Relaxed crystal structures

Cr3Ir7 (Amm2), relaxed in r2SCAN:
{"group": "Amm2", "cell": {"a": 4.301, "b": 13.53, "c": 4.691}, "sites": [["Ir", "2a", 0, 0, 0], ["Cr", "4d", 0, 0.1988, -0.0063], ["Ir", "4d", 0, 0.3974, -0.0029], ["Cr", "2b", 0.5, 0, 0.326], ["Ir", "4e", 0.5, 0.2023, 0.3238], ["Ir", "4e", 0.5, 0.4011, 0.3308]]}
